Relaxed crystal structures

ScPd2Sb (Fm-3m), relaxed in r2SCAN:
{"group": "Fm-3m", "cell": {"a": 6.567}, "sites": [["Sc", "4a", 0, 0, 0], ["Sb", "4b", 0.5, 0.5, 0.5], ["Pd", "8c", 0.25, 0.25, 0.25]]}

Ba2La6Sb7 (Fm-3m), relaxed in r2SCAN:
{"group": "Fm-3m", "cell": {"a": 13.32}, "sites": [["Ba", "8c", 0.25, 0.25, 0.25], ["La", "24e", 0.2565, 0, 0], ["Sb", "24d", 0, 0.25, 0.25], ["Sb", "4b", 0.5, 0.5, 0.5]]}

La8Sb7 (Fm-3m), relaxed in r2SCAN:
{"group": "Fm-3m", "cell": {"a": 13.04}, "sites": [["La", "8c", 0.25, 0.25, 0.25], ["La", "24e", 0.2547, 0, 0], ["Sb", "24d", 0, 0.25, 0.25], ["Sb", "4b", 0.5, 0.5, 0.5]]}

Y8Sb7 (Fm-3m), relaxed in r2SCAN:
{"group": "Fm-3m", "cell": {"a": 12.322}, "sites": [["Y", "8c", 0.25, 0.25, 0.25], ["Y", "24e", 0.251, 0, 0], ["Sb", "24d", 0, 0.25, 0.25], ["Sb", "4b", 0.5, 0.5, 0.5]]}

YRh2Sb (Fm-3m), relaxed in r2SCAN:
{"group": "Fm-3m", "cell": {"a": 6.617}, "sites": [["Y", "4a", 0, 0, 0], ["Sb", "4b", 0.5, 0.5, 0.5], ["Rh", "8c", 0.25, 0.25, 0.25]]}

LuRh2Sb (Fm-3m), relaxed in r2SCAN:
{"group": "Fm-3m", "cell": {"a": 6.538}, "sites": [["Lu", "4a", 0, 0, 0], ["Sb", "4b", 0.5, 0.5, 0.5], ["Rh", "8c", 0.25, 0.25, 0.25]]}

CaPd2Sb (Fm-3m), relaxed in r2SCAN:
{"group": "Fm-3m", "cell": {"a": 6.739}, "sites": [["Ca", "4a", 0, 0, 0], ["Sb", "4b", 0.5, 0.5, 0.5], ["Pd", "8c", 0.25, 0.25, 0.25]]}

CaRh2Sb (Fm-3m), relaxed in r2SCAN:
{"group": "Fm-3m", "cell": {"a": 6.556}, "sites": [["Ca", "4a", 0, 0, 0], ["Sb", "4b", 0.5, 0.5, 0.5], ["Rh", "8c", 0.25, 0.25, 0.25]]}
